Relaxed structures from a DFT study of these cases:
- an In dangling bond (backed by two As and one O) with Si in place of the In near the interface of HfO2 on In-terminated InAs(001)
- an In dangling bond (backed by two As and one O) near the interface of HfO2 on In-terminated InAs(001)

They can include metastable forms and reference structures, such as a clean host or a free molecule. Learned potentials proposed many of the starting structures, and made any amorphous part.

A periodic cell (As40HHf42In47O95Si), relaxed in r2SCAN:
226
Lattice="12.2171 0 0 0 12.2171 0 -0.5656 0.4822 28.2393" pbc="T T T"
O 0.885 0.723 0.016
In 12.037 2.759 0.25
In 5.9 3.259 0.237
In 8.613 6.88 0.41
In 9.265 11.899 0.5
In 2.841 0.089 0.762
In 2.747 6.517 0.772
As 10.653 7.943 1.63
As 1.2 4.619 1.72
As 7.373 4.896 1.718
As 7.33 10.771 1.809
As 10.371 1.618 1.86
As 4.548 1.666 1.934
As 4.521 8.025 1.865
As 1.288 10.673 2.052
In 11.894 6.205 3.232
In 2.879 3.227 3.275
In 8.848 3.285 3.293
In 9.005 9.265 3.274
In 11.981 0.12 3.396
In 5.887 6.327 3.38
In 5.947 0.099 3.462
In 2.889 9.258 3.53
As 1.34 1.693 4.825
As 10.432 4.714 4.846
As 1.262 7.657 4.848
As 7.438 1.709 4.902
As 4.332 4.773 4.851
As 7.47 7.806 4.877
As 10.42 10.824 4.885
As 4.402 10.835 4.995
In 8.933 0.142 6.439
In 2.808 0.164 6.419
In 5.854 3.228 6.384
In 12.011 3.19 6.364
In 2.792 6.221 6.441
In 8.934 6.242 6.409
In 11.987 9.259 6.354
In 5.942 9.294 6.469
As 10.511 1.649 7.908
As 4.319 1.713 7.924
As 7.374 4.747 7.922
As 4.351 7.761 7.927
As 10.476 7.753 7.92
As 1.307 10.777 7.888
As 1.251 4.726 7.969
As 7.451 10.818 8.006
In 8.967 3.215 9.369
In 11.969 12.251 9.43
In 5.822 12.361 9.425
In 2.795 3.214 9.485
In 5.87 6.279 9.491
In 11.977 6.283 9.528
In 8.984 9.232 9.522
In 2.818 9.267 9.475
As 7.434 1.676 10.832
As 1.237 1.623 10.918
As 4.272 4.814 11.005
As 10.376 4.768 10.983
As 10.597 10.668 11.04
As 4.36 10.785 10.971
As 7.404 7.749 11.062
As 1.258 7.833 11.089
In 5.954 3.279 12.3
In 8.8 12.129 12.259
In 11.891 3.154 12.388
In 2.757 12.299 12.408
In 2.736 6.304 12.63
In 5.995 9.413 12.595
In 8.984 6.321 12.669
In -0.215 9.201 12.892
As 4.458 1.64 13.646
As 10.186 1.607 13.708
As 1.204 4.571 14.016
As 7.322 4.677 14.093
As 4.318 7.917 14.108
As 7.749 10.653 14.106
As 1.452 10.967 14.27
As 10.3 7.777 14.436
In 6.032 12.335 15.035
In 3.096 3.186 15.177
In 11.8 0.4 15.301
In 8.526 2.739 15.433
In 11.452 5.617 15.406
In 5.607 6.091 15.464
In 3.331 9.666 15.862
O 10.096 4.136 16.091
O 3.923 4.906 16.066
O 11.065 10.688 16.132
O 5.125 10.85 16.223
O 6.674 1.681 16.423
O 2.79 1.789 16.637
O -0.133 1.961 16.809
Si 9.739 9.782 16.821
O 9.426 1.733 17.14
O 1.684 9.171 17.288
O 5.631 6.336 17.643
O 8.442 6.569 17.633
O 10.8 8.561 17.585
O 11.785 5.441 17.666
Hf 0.08 10.201 17.731
Hf 10.72 3.245 17.776
O 4.191 9.026 17.807
Hf 1.505 1.785 18.02
Hf 3.897 5.287 18.06
Hf 5.671 10.399 18.147
Hf 5.823 1.818 18.222
O 0.907 11.959 18.249
O 4.709 3.377 18.321
O 10.026 10.835 18.36
Hf 10.232 6.726 18.461
O 7.489 11.443 18.518
O 4.882 12.303 18.503
O 2.287 3.919 18.56
Hf 9.011 0.562 18.736
O 2.326 6.546 18.696
O 6.935 8.919 18.93
Hf 7.083 6.841 18.978
O 9.753 4.645 19.124
Hf 2.687 8.655 19.109
O 7.541 2.061 19.23
O 0.105 3.145 19.175
Hf 0.77 5.199 19.411
O 10.024 2.154 19.606
O 2.588 1.284 19.696
O 0.482 9.669 19.656
Hf 8.59 9.984 19.718
O 9.019 7.789 19.845
O 2.926 10.589 19.77
O 11.761 6.923 19.923
O 4.365 5.12 20.065
O 7.241 5.112 20.068
O 4.382 7.911 20.192
O 5.368 10.462 20.246
Hf 3.478 3.241 20.259
Hf 8.471 3.538 20.291
O 5.048 1.91 20.445
Hf 1.291 11.563 20.439
Hf 4.284 12.14 20.476
O 11.78 12.56 20.505
O 9.114 11.852 20.585
O 2.133 4.947 20.983
Hf 11.552 2.408 21.062
O 1.854 7.884 21.094
Hf -0.052 8.445 21.24
O 10.243 9.558 21.181
O -0.29 4.574 21.362
Hf 3.469 6.517 21.424
O 6.895 7.347 21.479
Hf 5.627 8.934 21.53
O 7.694 9.815 21.685
O 1.255 2.55 21.798
O 2.696 12.19 21.853
O 5.835 12.37 21.919
O 6.985 3.315 22.019
O 9.729 3.26 21.953
O 8.889 5.887 22.031
Hf 8.897 7.991 22
Hf 10.593 11.541 22.03
O 0.419 10.493 22.148
O 3.749 2.964 22.297
Hf 6.918 5.335 22.327
O 5.017 5.66 22.515
Hf 5.523 1.992 22.602
O 10.876 7.478 22.624
O 11.216 1.192 22.663
Hf 10.566 5.117 22.791
O 4.209 8.1 22.778
Hf 1.415 4.494 22.872
Hf 2.331 1.49 23.235
Hf 7.155 11.448 23.232
O 9.008 12.332 23.218
O 2.743 5.895 23.316
O 5.605 10.117 23.258
O 0.086 5.663 23.817
Hf 9.824 1.963 23.918
O 8.62 8.099 23.963
O 10.816 10.674 23.999
O 4.097 1.082 24.092
O 6.706 1.082 24.119
O 11.095 3.529 24.094
O 1.026 0.438 24.339
O 1.87 3.188 24.311
O 6.865 5.368 24.338
Hf 4.546 6.164 24.437
Hf 0.696 10.61 24.361
Hf 4.253 9.277 24.568
O 9.833 5.757 24.66
O 0.384 8.602 24.685
O 2.72 10.586 24.735
Hf 10.603 7.838 24.797
O 8.399 3.04 24.874
O 7.826 10.586 24.992
O 5.775 7.843 25.061
O 3.206 7.658 25.267
O 4.147 4.546 25.405
O 10.623 0.973 25.475
Hf 11.586 4.819 25.699
Hf 7.492 8.614 25.723
Hf 9.69 11.223 25.735
Hf 8.266 4.892 25.881
Hf 7.037 1.846 25.977
O 5.06 10.465 26.048
Hf 3.926 12.283 26.007
Hf 1.355 7.383 26.099
O 9.754 9.142 26.052
O 1.376 5.347 26.168
O 11.537 6.825 26.242
Hf 0.337 1.035 26.272
Hf 2.55 3.686 26.286
O 0.084 11.124 26.28
O 2.424 1.467 26.459
O 0.252 3.132 26.558
O 8.111 6.786 26.593
O 8.255 0.512 26.675
O 5.299 1.283 26.7
O 10.031 4.36 26.948
O 6.925 3.666 26.97
H 2.876 6.723 27.411
O 1.013 8.466 27.735
O 6.934 8.918 27.654
O 10.068 11.172 27.741
O 3.485 11.504 27.843
O 3.388 4.084 27.977
In -0.425 9.992 28.209
In 5.17 10.111 28.219

A periodic cell (As40HHf42In47O95Si, charge +1, net moment 1 μB), relaxed in r2SCAN:
226
Lattice="12.2171 0 0 0 12.2171 0 -0.5656 0.4822 28.2393" pbc="T T T"
O 0.879 0.71 0.001
In 0.135 9.494 0.008
In 5.899 3.259 0.246
In 12.032 2.756 0.254
In 8.614 6.883 0.403
In 9.256 11.896 0.534
In 2.835 0.093 0.765
In 2.741 6.515 0.78
As 10.648 7.934 1.648
As 1.2 4.614 1.73
As 7.377 4.9 1.719
As 7.323 10.762 1.832
As 10.375 1.619 1.875
As 4.545 1.668 1.941
As 4.521 8.023 1.866
As 1.294 10.679 2.067
In 11.897 6.201 3.245
In 2.883 3.229 3.288
In 8.851 3.292 3.298
In 9.009 9.263 3.295
In 11.988 0.126 3.412
In 5.891 6.329 3.383
In 5.944 0.104 3.473
In 2.898 9.261 3.537
As 1.346 1.697 4.845
As 7.442 1.715 4.908
As 10.432 4.715 4.86
As 4.339 4.778 4.865
As 1.267 7.661 4.855
As 7.47 7.802 4.892
As 10.428 10.829 4.902
As 4.405 10.837 5.007
In 2.818 0.168 6.433
In 8.942 0.157 6.446
In 5.865 3.235 6.394
In 12.015 3.198 6.375
In 2.798 6.231 6.449
In 8.938 6.241 6.423
In 12.003 9.267 6.364
In 5.95 9.3 6.476
As 4.335 1.715 7.937
As 10.512 1.668 7.929
As 7.382 4.748 7.949
As 4.357 7.772 7.94
As 10.484 7.761 7.926
As 1.322 10.783 7.912
As 1.255 4.737 7.981
As 7.463 10.826 8.01
In 8.976 3.228 9.406
In 11.98 12.27 9.433
In 5.847 12.367 9.432
In 2.808 3.223 9.479
In 5.875 6.291 9.498
In 11.983 6.3 9.533
In 8.997 9.245 9.519
In 2.844 9.282 9.498
As 1.253 1.639 10.922
As 7.459 1.661 10.868
As 4.282 4.819 11.008
As 10.38 4.809 11.017
As 10.608 10.678 11.044
As 4.408 10.787 11.001
As 1.268 7.846 11.103
As 7.414 7.774 11.07
In 5.968 3.287 12.293
In 8.848 12.131 12.306
In 11.91 3.18 12.379
In 2.794 12.321 12.391
In 2.747 6.306 12.625
In 6.034 9.409 12.642
In 8.958 6.355 12.696
In -0.176 9.255 12.882
As 10.218 1.635 13.716
As 4.472 1.663 13.651
As 1.206 4.593 14.022
As 7.315 4.693 14.1
As 4.34 7.904 14.106
As 7.783 10.674 14.186
As 1.499 10.987 14.262
As 10.341 7.821 14.45
In 6.029 12.358 15.049
In 3.095 3.197 15.176
In 11.876 0.441 15.27
In 8.536 2.768 15.418
In 11.473 5.637 15.436
In 5.602 6.086 15.488
In 3.357 9.647 15.837
O 10.098 4.16 16.097
O 3.919 4.905 16.081
O 11.159 10.638 16.064
O 5.111 10.861 16.217
O 6.672 1.676 16.449
O 2.801 1.798 16.639
Si 9.903 9.689 16.672
O -0.117 1.973 16.802
O 9.435 1.739 17.102
O 1.721 9.135 17.271
O 10.811 8.499 17.505
O 8.424 6.571 17.628
O 11.789 5.434 17.669
O 5.62 6.325 17.659
Hf 0.162 10.182 17.704
Hf 10.724 3.239 17.769
O 4.205 8.992 17.793
Hf 1.516 1.795 18.02
Hf 3.895 5.266 18.079
Hf 5.634 10.405 18.14
O 9.809 10.685 18.122
Hf 5.782 1.795 18.229
O 0.916 11.947 18.202
O 4.691 3.361 18.332
Hf 10.209 6.679 18.476
O 7.404 11.491 18.52
O 4.817 12.292 18.511
O 2.277 3.903 18.578
Hf 8.923 0.594 18.675
O 2.326 6.532 18.702
O 6.974 8.943 18.812
Hf 7.068 6.854 18.98
O 9.752 4.651 19.122
Hf 2.722 8.622 19.111
O 7.516 2.064 19.222
O 0.095 3.143 19.17
Hf 0.764 5.196 19.421
O 10.002 2.152 19.579
O 0.437 9.676 19.628
O 2.562 1.252 19.701
Hf 8.564 9.979 19.708
O 9.008 7.8 19.827
O 2.916 10.56 19.767
O 11.748 6.922 19.916
O 4.354 5.094 20.088
O 7.243 5.118 20.058
O 4.402 7.889 20.191
O 5.365 10.434 20.248
Hf 3.453 3.226 20.29
Hf 8.459 3.537 20.287
Hf 1.298 11.565 20.431
O 9.203 11.826 20.445
O 11.8 0.356 20.474
O 5.026 1.891 20.455
Hf 4.282 12.12 20.494
Hf 11.55 2.405 21.045
O 2.121 4.957 20.992
O 1.852 7.89 21.074
Hf -0.061 8.447 21.229
O 10.234 9.554 21.158
O -0.297 4.569 21.354
Hf 3.46 6.512 21.436
O 6.895 7.361 21.455
Hf 5.617 8.935 21.562
O 7.688 9.831 21.673
O 1.272 2.555 21.776
O 9.722 3.258 21.935
O 2.692 12.175 21.858
O 5.832 12.361 21.93
O 6.978 3.317 22.009
O 8.883 5.895 22.022
Hf 8.898 8.001 21.998
Hf 10.598 11.546 21.997
O 0.413 10.492 22.128
O 3.754 2.97 22.317
Hf 6.916 5.338 22.324
O 5.022 5.695 22.52
O 11.23 1.19 22.647
Hf 5.523 1.983 22.615
O 10.874 7.483 22.614
Hf 10.558 5.117 22.784
O 4.176 8.121 22.779
Hf 1.407 4.492 22.878
O 8.976 12.368 23.069
Hf 2.326 1.486 23.239
O 2.742 5.888 23.321
O 5.61 10.109 23.28
Hf 7.157 11.451 23.26
O 0.075 5.663 23.81
Hf 9.805 1.958 23.883
O 8.612 8.109 23.954
O 10.793 10.702 23.97
O 4.094 1.074 24.087
O 6.713 1.081 24.133
O 11.08 3.525 24.078
O 1.022 0.431 24.338
O 1.853 3.178 24.31
O 6.864 5.361 24.332
Hf 0.667 10.608 24.355
Hf 4.545 6.162 24.45
Hf 4.236 9.278 24.583
O 9.826 5.755 24.651
O 0.369 8.601 24.685
Hf 10.595 7.829 24.799
O 2.695 10.576 24.754
O 8.402 3.034 24.876
O 7.861 10.607 24.998
O 5.772 7.844 25.06
O 3.202 7.65 25.277
O 10.603 0.972 25.445
O 4.145 4.536 25.402
Hf 11.575 4.813 25.693
Hf 7.488 8.626 25.721
Hf 9.731 11.22 25.789
Hf 8.261 4.891 25.883
Hf 7.052 1.841 25.998
Hf 3.925 12.286 26.016
Hf 1.345 7.379 26.105
O 9.759 9.134 26.055
O 5.059 10.467 26.051
O 1.369 5.34 26.16
O 11.532 6.816 26.241
Hf 0.324 1.045 26.26
Hf 2.549 3.684 26.287
O -0.001 11.124 26.257
O 2.415 1.466 26.451
O 0.236 3.127 26.556
O 8.107 6.793 26.582
O 8.271 0.508 26.704
O 5.303 1.283 26.698
O 10.023 4.364 26.945
O 6.928 3.665 26.976
H 2.857 6.711 27.415
O 1.005 8.466 27.737
O 6.937 8.927 27.651
O 10.063 11.155 27.792
O 3.485 11.51 27.848
O 3.388 4.081 27.975
In 5.17 10.113 28.226

A periodic cell (As40HHf42In47O95Si, charge +2), relaxed in r2SCAN:
226
Lattice="12.2171 0 0 0 12.2171 0 -0.5656 0.4822 28.2393" pbc="T T T"
In 0.135 9.48 0.051
In 12.03 2.75 0.267
In 5.911 3.27 0.264
In 8.62 6.916 0.387
In 9.262 11.882 0.558
In 2.834 0.109 0.723
In 2.744 6.521 0.775
As 1.199 4.622 1.73
As 7.383 4.929 1.719
As 10.64 7.943 1.676
As 7.313 10.762 1.841
As 10.368 1.622 1.887
As 4.537 1.671 1.94
As 4.52 8.038 1.859
As 1.308 10.71 2.07
In 2.88 3.24 3.291
In 8.844 3.308 3.3
In 11.895 6.201 3.253
In 8.995 9.279 3.316
In 11.983 0.139 3.424
In 5.88 6.345 3.383
In 5.935 0.111 3.476
In 2.899 9.276 3.535
As 1.332 1.722 4.857
As 7.426 1.734 4.912
As 10.419 4.73 4.872
As 4.322 4.8 4.875
As 1.257 7.684 4.857
As 7.447 7.821 4.908
As 10.411 10.856 4.921
As 4.393 10.853 5.019
In 2.801 0.187 6.434
In 11.998 3.22 6.389
In 5.847 3.253 6.396
In 8.917 6.258 6.424
In 11.989 9.287 6.363
In 8.924 0.19 6.465
In 2.774 6.252 6.46
In 5.929 9.318 6.493
As 4.306 1.744 7.944
As 10.467 7.779 7.926
As 1.295 10.811 7.919
As 10.487 1.713 7.963
As 1.224 4.767 8.009
As 7.357 4.774 7.958
As 4.32 7.801 7.965
As 7.436 10.853 8.03
In 5.805 0.177 9.438
In 8.949 3.284 9.437
In 11.971 12.31 9.439
In 2.778 3.244 9.491
In 5.837 6.302 9.5
In 2.799 9.316 9.512
In 8.987 9.266 9.508
In 11.941 6.33 9.556
As 7.422 1.696 10.866
As 1.224 1.673 10.96
As 4.246 4.839 11.029
As 10.573 10.725 11.041
As 4.332 10.846 11.021
As 10.334 4.878 11.094
As 7.368 7.822 11.056
As 1.216 7.882 11.139
In 5.919 3.287 12.302
In 8.784 12.155 12.288
In 11.854 3.193 12.403
In 2.75 12.374 12.469
In 2.705 6.331 12.632
In 5.987 9.474 12.598
In 8.79 6.369 12.731
In -0.166 9.39 12.873
As 10.179 1.619 13.733
As 4.48 1.67 13.73
As 1.171 4.604 14.026
As 7.259 4.674 14.143
As 4.34 7.921 14.06
As 7.758 10.66 14.137
As 1.46 11.014 14.369
As 10.374 7.84 14.484
In 6.07 12.352 15.108
In 3.067 3.225 15.207
In 11.807 0.454 15.342
In 8.539 2.768 15.444
In 11.489 5.606 15.511
In 5.554 6.108 15.481
In 3.446 9.618 15.842
O 3.851 4.964 16.078
O 10.072 4.151 16.154
O 11.016 10.59 16.302
O 5.131 10.872 16.261
O 6.766 1.644 16.547
Si 10.107 9.203 16.494
O 2.826 1.815 16.67
O -0.097 2.002 16.811
O 9.494 1.681 17.107
O 1.842 9.083 17.227
O 11.123 8.325 17.49
O 8.913 9.562 17.485
O 5.622 6.312 17.634
O 8.458 6.553 17.6
O 11.804 5.35 17.694
Hf 0.305 10.131 17.656
Hf 10.743 3.219 17.814
O 4.272 8.955 17.797
Hf 1.532 1.787 18.043
Hf 3.873 5.299 18.084
Hf 5.632 10.404 18.204
O 0.956 11.936 18.169
Hf 5.726 1.846 18.257
O 4.666 3.409 18.288
Hf 10.222 6.599 18.515
O 7.445 11.434 18.526
O 4.836 12.313 18.52
O 2.271 3.911 18.606
Hf 8.772 0.741 18.682
O 2.306 6.538 18.709
Hf 7.077 6.812 18.95
Hf 2.776 8.605 19.125
O 6.801 8.863 19.071
O 0.1 3.117 19.2
O 9.774 4.652 19.168
O 7.452 2.141 19.3
Hf 0.78 5.185 19.462
Hf 8.6 9.845 19.505
O 9.959 2.164 19.631
O 0.461 9.656 19.582
O 2.594 1.266 19.709
O 2.94 10.569 19.713
O 9.008 7.72 19.812
O 11.759 6.892 19.934
O 9.585 11.614 19.943
O 4.355 5.109 20.088
O 7.22 5.128 20.06
O 4.409 7.874 20.189
Hf 3.448 3.259 20.321
O 5.336 10.498 20.279
O 5.039 1.943 20.441
Hf 8.46 3.593 20.364
Hf 1.329 11.537 20.417
O -0.315 0.417 20.472
Hf 4.281 12.173 20.509
O 2.141 4.972 21.024
Hf 11.589 2.408 21.078
O 1.873 7.9 21.076
O 10.265 9.488 21.115
Hf -0.054 8.427 21.226
O -0.272 4.565 21.378
Hf 3.486 6.529 21.467
Hf 5.681 8.945 21.5
O 6.927 7.348 21.551
O 7.743 9.845 21.583
O 1.313 2.575 21.789
Hf 10.631 11.53 21.88
O 2.695 12.165 21.859
O 5.843 12.408 21.923
O 7.014 3.349 22.049
O 9.748 3.254 21.969
O 8.909 5.853 21.989
Hf 8.916 8.007 21.979
O 0.421 10.481 22.08
O 3.781 2.973 22.337
Hf 6.934 5.373 22.402
O 5.022 5.661 22.548
O 11.248 1.161 22.642
Hf 5.56 2.004 22.644
O 10.893 7.457 22.615
O 8.944 12.409 22.705
Hf 10.574 5.11 22.805
O 4.229 8.124 22.753
Hf 1.432 4.504 22.912
Hf 2.357 1.491 23.244
O 5.663 10.108 23.227
Hf 7.206 11.444 23.196
O 2.745 5.917 23.35
Hf 9.778 1.955 23.819
O 0.083 5.652 23.837
O 8.632 8.103 23.939
O 10.782 10.758 23.889
O 4.138 1.081 24.082
O 6.814 1.086 24.115
O 11.075 3.501 24.091
O 1.046 0.439 24.334
O 1.873 3.172 24.327
Hf 0.649 10.622 24.324
O 6.857 5.379 24.388
Hf 4.554 6.18 24.475
Hf 4.255 9.299 24.535
O 9.83 5.745 24.661
O 0.361 8.615 24.672
O 2.692 10.575 24.715
Hf 10.602 7.815 24.797
O 8.432 3.051 24.893
O 7.934 10.647 24.931
O 5.786 7.87 25.053
O 3.214 7.686 25.268
O 10.577 0.971 25.39
O 4.149 4.557 25.428
Hf 11.58 4.813 25.709
Hf 7.508 8.655 25.691
Hf 9.789 11.221 25.815
Hf 8.276 4.89 25.924
Hf 7.095 1.829 26.007
O 9.778 9.138 26.037
O 5.076 10.485 26.012
Hf 3.94 12.287 26.007
Hf 1.356 7.395 26.095
Hf 0.311 1.067 26.224
O 1.377 5.349 26.168
O 11.543 6.819 26.244
O -0.064 11.136 26.207
Hf 2.557 3.695 26.308
O 2.418 1.464 26.46
O 0.24 3.134 26.564
O 8.121 6.82 26.569
O 8.299 0.489 26.727
O 5.33 1.277 26.671
O 6.951 3.649 26.999
O 10.034 4.38 26.977
H 2.865 6.734 27.407
O 6.961 8.966 27.623
O 1.007 8.479 27.728
O 10.077 11.141 27.824
O 3.503 11.508 27.836
O 3.395 4.089 27.994
O 0.293 1.173 28.205
In 5.181 10.119 28.206

A periodic cell (As40HHf42In47O95Si, charge +2), relaxed in r2SCAN:
226
Lattice="12.2171 0 0 0 12.2171 0 -0.5656 0.4822 28.2393" pbc="T T T"
O 0.871 0.725 0.033
In 12.033 2.755 0.246
In 5.894 3.258 0.212
In 8.624 6.886 0.403
In 9.286 11.896 0.47
In 2.858 0.115 0.727
In 2.761 6.52 0.765
As 10.67 7.96 1.62
As 1.214 4.623 1.721
As 7.381 4.895 1.706
As 7.359 10.771 1.806
As 10.377 1.612 1.863
As 4.567 1.675 1.933
As 4.537 8.024 1.87
As 1.313 10.689 2.035
In 11.914 6.223 3.208
In 2.904 3.242 3.26
In 8.864 3.297 3.267
In 9.04 9.28 3.265
In 5.982 0.108 3.437
In 12.014 0.133 3.373
In 5.91 6.33 3.366
In 2.909 9.277 3.507
As 1.372 1.706 4.827
As 10.454 4.729 4.832
As 1.286 7.675 4.842
As 7.466 1.721 4.897
As 4.362 4.779 4.863
As 7.502 7.809 4.871
As 10.465 10.841 4.892
As 4.436 10.847 4.981
In 12.047 3.225 6.331
In 12.043 9.289 6.342
In 2.864 0.188 6.394
In 8.982 0.175 6.414
In 5.89 3.232 6.373
In 2.82 6.246 6.419
In 8.964 6.246 6.391
In 5.983 9.308 6.432
As 4.364 1.722 7.945
As 10.549 1.698 7.906
As 7.415 4.744 7.935
As 4.397 7.78 7.915
As 10.511 7.777 7.903
As 1.389 10.798 7.9
As 1.288 4.749 7.97
As 7.485 10.848 7.982
In 9.009 3.235 9.389
In -0.151 12.333 9.366
In 5.882 12.37 9.418
In 2.841 3.244 9.469
In 5.877 6.262 9.458
In 12.01 6.32 9.489
In 2.931 9.312 9.472
In 9.012 9.266 9.457
As 1.298 1.668 10.94
As 7.478 1.672 10.873
As 10.671 10.71 10.948
As 4.316 4.814 11.033
As 10.421 4.829 11.001
As 7.435 7.768 11.013
As 1.37 7.824 11.05
As 4.474 10.807 11.051
In 9.062 12.275 12.219
In 6.027 3.32 12.331
In 11.941 3.215 12.381
In 2.846 12.363 12.415
In 8.888 6.286 12.619
In 5.978 9.233 12.625
In 2.823 6.334 12.659
In 0.051 9.421 12.679
As 4.546 1.671 13.69
As 10.235 1.736 13.775
As 1.249 4.612 14.025
As 7.838 10.723 14.085
As 7.334 4.719 14.162
As 10.585 7.757 14.18
As 4.298 7.947 14.22
As 1.505 11.065 14.289
Si 9.747 9.747 15.072
In 6.003 12.396 15.226
In -0.287 0.56 15.305
In 3.115 3.171 15.266
In 8.517 2.779 15.537
In 5.593 6.1 15.55
In 11.572 5.537 15.582
O 10.825 10.66 15.834
In 3.222 9.715 15.968
O 10.058 4.198 16.143
O 3.901 4.921 16.08
O 5.176 10.788 16.198
O 6.698 1.728 16.485
O 2.674 1.673 16.566
O -0.138 2.097 16.753
O 9.434 1.733 17.176
O 1.541 9.237 17.287
O 10.903 8.312 17.574
O 11.782 5.37 17.707
O 5.589 6.335 17.68
O 8.4 6.529 17.663
Hf -0.316 10.042 17.741
O 4.123 9.053 17.802
Hf 10.694 3.262 17.855
Hf 1.432 1.689 18.015
Hf 3.849 5.273 18.109
Hf 5.675 10.364 18.179
O 0.716 11.945 18.176
Hf 5.821 1.828 18.326
O 4.654 3.344 18.284
Hf 10.198 6.715 18.524
O 10.106 10.885 18.518
O 7.53 11.415 18.464
O 4.896 12.289 18.488
O 2.25 3.908 18.57
O 2.28 6.537 18.703
Hf 9.068 0.513 18.78
O 6.986 8.918 18.839
Hf 7.056 6.822 19.012
Hf 2.568 8.664 19.077
O 0.091 3.089 19.198
O 9.741 4.615 19.17
O 7.548 2.026 19.294
Hf 0.745 5.171 19.465
O 10.017 2.144 19.642
O 0.414 9.627 19.623
O 2.553 1.23 19.655
Hf 8.641 9.976 19.705
O 2.879 10.585 19.731
O 9.008 7.792 19.861
O 11.742 6.871 19.983
O 4.33 5.074 20.078
O 7.22 5.078 20.074
O 4.35 7.905 20.171
O 5.339 10.435 20.227
Hf 3.393 3.204 20.282
Hf 8.451 3.509 20.343
O 4.994 1.894 20.426
Hf 1.212 11.522 20.372
Hf 4.225 12.11 20.461
O 11.725 12.545 20.528
O 9.023 11.853 20.675
O 2.111 4.952 21.004
Hf 11.538 2.388 21.098
O 1.834 7.901 21.079
O 10.22 9.552 21.206
Hf -0.078 8.435 21.268
O -0.305 4.536 21.387
Hf 3.446 6.528 21.421
O 6.867 7.329 21.437
Hf 5.594 8.914 21.528
O 7.664 9.786 21.67
O 1.284 2.545 21.751
O 2.634 12.167 21.815
O 5.795 12.351 21.892
O 9.714 3.239 21.993
O 6.954 3.297 22.027
O 8.862 5.872 22.038
Hf 8.864 7.981 22.012
O 0.394 10.471 22.128
Hf 10.57 11.53 22.064
O 3.732 2.953 22.306
Hf 6.89 5.317 22.333
O 4.996 5.671 22.513
Hf 5.494 1.964 22.604
O 10.846 7.468 22.637
O 11.223 1.177 22.697
Hf 10.547 5.113 22.806
O 4.179 8.101 22.77
Hf 1.405 4.488 22.898
Hf 2.306 1.461 23.216
O 5.588 10.112 23.248
Hf 7.146 11.429 23.18
O 2.724 5.896 23.321
O 9.019 12.306 23.318
O 0.071 5.666 23.822
Hf 9.832 1.96 23.956
O 8.592 8.078 23.968
O 10.824 10.651 24.017
O 4.068 1.054 24.075
O 6.683 1.065 24.093
O 11.102 3.526 24.11
O 1.017 0.427 24.348
O 1.852 3.157 24.311
O 6.848 5.35 24.342
Hf 4.524 6.15 24.443
Hf 0.706 10.599 24.368
Hf 4.249 9.267 24.568
O 9.82 5.747 24.671
O 0.374 8.592 24.686
O 2.726 10.585 24.729
Hf 10.586 7.833 24.806
O 8.389 3.03 24.878
O 7.783 10.564 24.96
O 5.76 7.827 25.052
O 3.193 7.653 25.268
O 4.131 4.529 25.407
O 10.625 0.959 25.507
Hf 11.578 4.817 25.712
Hf 7.469 8.606 25.719
Hf 9.637 11.216 25.69
Hf 8.251 4.883 25.884
Hf 7.013 1.832 25.955
O 9.717 9.142 26.043
Hf 3.912 12.261 25.997
Hf 1.345 7.378 26.1
O 5.055 10.448 26.05
O 1.371 5.343 26.166
Hf 0.331 1.016 26.286
Hf 2.534 3.67 26.289
O 11.524 6.826 26.251
O 0.16 11.111 26.3
O 2.42 1.446 26.492
O 0.257 3.129 26.568
O 8.096 6.775 26.598
O 8.225 0.495 26.658
O 5.277 1.278 26.679
O 6.911 3.65 26.966
O 10.025 4.349 26.959
H 2.888 6.71 27.41
O 1.016 8.457 27.743
O 6.929 8.915 27.66
O 10.079 11.176 27.698
O 3.503 11.495 27.852
O 3.372 4.068 27.982
In -0.406 10.011 28.183
In 5.177 10.111 28.217
